Relaxed structures: R-3m KLaO2(10-14) on I-4 Cu2ZnSnS4(001)

2 cells of KLaO2(10-14) on 2 of Cu2ZnSnS4(001), with [20-2-1] along [110]; the film is strained by +3.0% and +1.7% in the plane and −1.5% along its normal. The learned potential PET-MAD placed the film on the substrate, for up to three pairs of terminations. DFT then relaxed up to 6 Å on each side of the interface, with the rest of the substrate held and the rest of the film rigid, and the same atoms of each slab alone.

The interface (20 Cu, 14 K, 14 La, 28 O, 40 S, 10 Sn and 10 Zn atoms), relaxed in r2SCAN+rVV10:
136
Lattice="5.3958 5.3958 0 -5.3958 5.3958 0 0 0 57.6" pbc="T T F"
Sn -2.011 4.812 6.835
Cu -0.123 2.827 7.754
S 1.45 4.235 7.953
S 3.944 6.588 7.954
S -1.204 6.821 8.036
S -4.053 4.078 8.055
Zn 2.673 2.724 9.125
Cu 0.039 0.102 9.226
Zn 2.616 7.963 9.21
Cu -0.026 5.345 9.287
S -1.45 4.073 10.641
S 4.023 4.155 10.57
S -3.949 6.685 10.625
S 1.371 6.588 10.66
Sn 0.007 2.693 11.967
Cu -2.689 5.389 12.009
Cu 2.738 5.356 12.003
Sn -0.009 8.102 11.951
S -3.968 4.091 13.401
S 1.427 4.091 13.401
S -1.427 6.701 13.401
S 3.968 6.701 13.401
Zn 0 0 14.701
Cu -2.698 2.698 14.701
Cu 2.698 2.698 14.701
Zn 0 5.396 14.701
S 1.305 1.427 16.001
S -1.305 3.968 16.001
S 1.305 6.823 16.001
S -1.305 9.364 16.001
Cu 0 2.698 17.393
Sn -2.698 5.396 17.393
Sn 2.698 5.396 17.393
Cu 0 8.094 17.393
S -1.27 1.393 18.785
S 1.27 4.003 18.785
S -1.27 6.789 18.785
S 1.27 9.399 18.785
Cu 0 0 20.085
Zn -2.698 2.698 20.085
Zn 2.698 2.698 20.085
Cu 0 5.396 20.085
S -1.393 4.125 21.385
S 4.003 4.125 21.385
S -4.003 6.666 21.385
S 1.393 6.666 21.385
Sn 0 2.698 22.777
Cu -2.698 5.396 22.777
Cu 2.698 5.396 22.777
Sn 0 8.094 22.777
S -3.968 4.091 24.17
S 1.427 4.091 24.17
S -1.427 6.701 24.17
S 3.968 6.701 24.17
Zn 0 0 25.47
Cu -2.698 2.698 25.47
Cu 2.698 2.698 25.47
Zn 0 5.396 25.47
S 1.305 1.427 26.77
S -1.305 3.968 26.77
S 1.305 6.823 26.77
S -1.305 9.364 26.77
Sn -2.707 5.386 28.119
Cu 0.019 8.114 28.103
Cu -0.011 2.689 28.249
Sn 2.69 5.391 28.184
S -1.225 6.745 29.42
S 1.24 9.441 29.477
S -1.335 1.363 29.675
S 1.313 4.006 29.656
Zn -2.533 7.997 30.823
Cu 0.017 5.509 30.894
Zn 2.532 8.098 30.861
Cu -0.105 10.641 30.913
S 1.297 1.332 32.087
S -1.46 4.076 32.141
S 0.735 7.302 32.193
S -0.775 8.873 32.191
Sn 0.855 3.63 33.118
Cu -2.519 5.69 33.228
O 0.202 2.988 35.002
La 0.401 0.466 35.105
La -2.325 3.189 35.104
K 0.357 6.137 35.148
K -2.04 8.541 35.148
O -2.509 5.669 35.167
O 3.427 6.211 35.407
O 0.71 8.897 35.457
O 0.296 0.408 37.479
O -2.382 3.082 37.487
K 0.517 3.307 37.685
K -2.198 5.989 37.75
La 3.209 5.997 37.738
La 0.544 8.726 37.792
O 3.465 3.533 37.943
O 0.746 6.251 37.941
O 3.037 5.82 40.176
O 0.339 8.518 40.176
K 0.558 0.657 40.357
K -2.139 3.355 40.357
La 3.262 3.351 40.358
La 0.564 6.049 40.358
O 0.786 3.579 40.537
O -1.912 6.277 40.537
O 3.071 3.157 42.772
O 0.373 5.855 42.772
La 0.599 3.385 42.954
La -2.099 6.083 42.954
K 3.291 6.087 42.953
K 0.593 8.785 42.953
O 0.821 0.915 43.133
O -1.877 3.613 43.133
O 0.408 3.191 45.369
O -2.29 5.889 45.369
K 3.325 3.424 45.55
K 0.628 6.122 45.55
La 0.633 0.722 45.55
La -2.065 3.42 45.55
O 3.553 6.346 45.73
O 0.855 9.044 45.73
O 0.463 0.556 47.961
O -2.235 3.254 47.961
K 0.667 3.467 48.113
K -2.031 6.165 48.113
La 3.397 6.191 48.173
La 0.7 8.889 48.173
O 3.604 3.696 48.359
O 0.906 6.394 48.359
O 3.217 6.006 50.5
O 0.52 8.704 50.5
La 3.382 3.477 50.662
O 1.031 3.818 50.727
La 0.684 6.175 50.662
O -1.667 6.516 50.727
K 0.753 0.852 50.804
K -1.945 3.55 50.804

The strained slab of R-3m KLaO2(10-14) alone (14 K, 14 La and 28 O atoms), relaxed in r2SCAN+rVV10:
56
Lattice="5.3958 5.3958 0 -5.3958 5.3958 0 0 0 28.8" pbc="T T F"
O 0.161 2.946 6.637
K 3.125 3.22 6.572
O -2.537 5.644 6.637
K 0.426 5.92 6.571
La 0.496 0.588 6.707
La -2.202 3.285 6.706
O 3.378 6.162 6.843
O 0.68 8.86 6.843
O 0.283 0.373 8.999
O -2.415 3.071 8.999
La 3.176 5.964 9.189
La 0.478 8.662 9.189
K 0.499 3.292 9.255
K -2.199 5.989 9.255
O 3.423 3.512 9.384
O 0.725 6.21 9.384
O 3.023 5.807 11.633
O 0.325 8.505 11.633
K 0.545 0.644 11.814
K -2.153 3.342 11.814
La 3.248 3.338 11.815
La 0.55 6.036 11.815
O 0.773 3.566 11.994
O -1.925 6.264 11.994
O 3.058 3.144 14.229
O 0.36 5.842 14.229
La 0.585 3.372 14.411
La -2.113 6.07 14.411
K 3.277 6.074 14.411
K 0.579 8.772 14.411
O 0.807 0.902 14.59
O -1.891 3.6 14.59
O 0.394 3.178 16.826
O -2.304 5.876 16.826
La 0.62 0.709 17.008
La -2.078 3.407 17.008
K 3.312 3.411 17.007
K 0.614 6.109 17.007
O 3.54 6.333 17.187
O 0.842 9.031 17.187
O 0.45 0.543 19.418
O -2.248 3.241 19.418
K 0.654 3.454 19.57
K -2.044 6.152 19.57
La 3.384 6.178 19.63
La 0.686 8.876 19.63
O 3.59 3.683 19.816
O 0.892 6.38 19.816
O 3.204 5.993 21.957
O 0.506 8.691 21.957
La 3.369 3.464 22.119
La 0.671 6.162 22.119
O 1.017 3.805 22.184
O -1.681 6.503 22.184
K 0.74 0.839 22.261
K -1.958 3.537 22.261

The interface (20 Cu, 14 K, 14 La, 28 O, 40 S, 10 Sn and 10 Zn atoms), relaxed in r2SCAN+rVV10:
136
Lattice="5.3958 5.3958 0 -5.3958 5.3958 0 0 0 57.6" pbc="T T F"
Cu 2.668 2.717 7.044
Zn 0.033 10.752 7.216
S -1.291 3.991 7.604
S 1.276 6.786 7.599
S 1.306 1.464 7.999
S -1.312 9.31 7.995
Cu -0.228 2.874 9.216
Sn -2.445 5.202 9.191
Sn 2.458 5.595 9.181
Cu 0.237 7.917 9.213
S -1.304 1.371 10.587
S 1.247 4.002 10.585
S -1.238 6.794 10.591
S 1.303 9.428 10.583
Zn -2.701 2.701 11.894
Zn 2.698 2.699 11.865
Cu 0.001 5.392 11.908
Cu 5.391 5.397 11.877
S -1.393 4.125 13.184
S 4.003 4.125 13.184
S -4.003 6.666 13.184
S 1.393 6.666 13.184
Sn 0 2.698 14.576
Cu -2.698 5.396 14.576
Cu 2.698 5.396 14.576
Sn 0 8.094 14.576
S -3.968 4.091 15.969
S 1.427 4.091 15.969
S -1.427 6.701 15.969
S 3.968 6.701 15.969
Zn 0 0 17.268
Cu -2.698 2.698 17.268
Cu 2.698 2.698 17.268
Zn 0 5.396 17.268
S 1.305 1.427 18.568
S -1.305 3.968 18.568
S 1.305 6.823 18.568
S -1.305 9.364 18.568
Cu 0 2.698 19.961
Sn -2.698 5.396 19.961
Sn 2.698 5.396 19.961
Cu 0 8.094 19.961
S -1.27 1.393 21.353
S 1.27 4.003 21.353
S -1.27 6.789 21.353
S 1.27 9.399 21.353
Cu 0 0 22.653
Zn -2.698 2.698 22.653
Zn 2.698 2.698 22.653
Cu 0 5.396 22.653
S -1.393 4.125 23.953
S 4.003 4.125 23.953
S -4.003 6.666 23.953
S 1.393 6.666 23.953
Sn 0 2.698 25.345
Cu -2.698 5.396 25.345
Cu 2.698 5.396 25.345
Sn 0 8.094 25.345
S -3.968 4.091 26.738
S 1.427 4.091 26.738
S -1.427 6.701 26.738
S 3.968 6.701 26.738
Zn 0.002 0.003 28.048
Cu -2.697 2.698 28.042
Cu 2.695 2.695 28.031
Zn -0.003 5.394 28.036
S 1.285 1.463 29.339
S -1.292 3.954 29.344
S 1.292 6.833 29.337
S -1.281 9.323 29.328
Sn 2.649 5.318 30.672
Sn -2.653 5.457 30.687
Cu 0.003 2.735 30.797
Cu 0.008 8.059 30.798
S -1.282 1.284 32.069
S 1.216 9.551 32.076
S 1.37 3.954 32.191
S -1.368 6.849 32.174
Zn 2.538 7.989 32.987
Cu -0.02 5.392 33.158
K 0.006 2.439 34.83
K -2.977 5.44 34.829
O 2.301 7.739 34.827
La 2.64 5.202 34.972
La -0.225 8.061 34.992
O 0.052 5.467 35.113
O 4.921 4.943 35.155
O 2.791 2.824 35.274
O 2.335 5.118 37.313
O -0.304 7.762 37.311
La -0.129 5.29 37.514
K 2.602 8.025 37.504
La 2.588 2.621 37.59
K 5.293 5.321 37.65
O 0.127 2.843 37.736
O -2.578 5.555 37.74
O 2.412 2.437 39.979
O -0.286 5.135 39.979
La -0.06 2.665 40.161
La -2.758 5.363 40.161
K 2.632 5.367 40.16
K -0.066 8.065 40.16
O 0.162 0.195 40.34
O -2.536 2.893 40.34
O -0.251 2.471 42.575
O -2.949 5.169 42.575
K 2.667 2.704 42.756
K -0.031 5.402 42.756
La 5.37 5.398 42.757
La 2.672 8.096 42.757
O 2.894 5.626 42.936
O 0.197 8.324 42.936
O 5.179 5.204 45.172
O 2.481 7.902 45.172
K 0.003 2.738 45.353
K -2.695 5.436 45.353
La 2.707 5.432 45.353
La 0.009 8.13 45.353
O 2.929 2.962 45.533
O 0.231 5.66 45.533
O 2.537 5.266 47.764
O -0.161 7.964 47.764
K 0.043 0.084 47.916
K -2.655 2.782 47.916
La 2.773 2.808 47.976
La 0.075 5.505 47.976
O 0.281 3.01 48.162
O -2.417 5.708 48.162
O 2.593 2.623 50.303
O -0.105 5.32 50.303
O 0.406 0.435 50.53
La 0.06 2.792 50.465
O -2.291 3.133 50.53
La -2.638 5.49 50.465
K 2.827 5.562 50.607
K 0.129 8.26 50.607
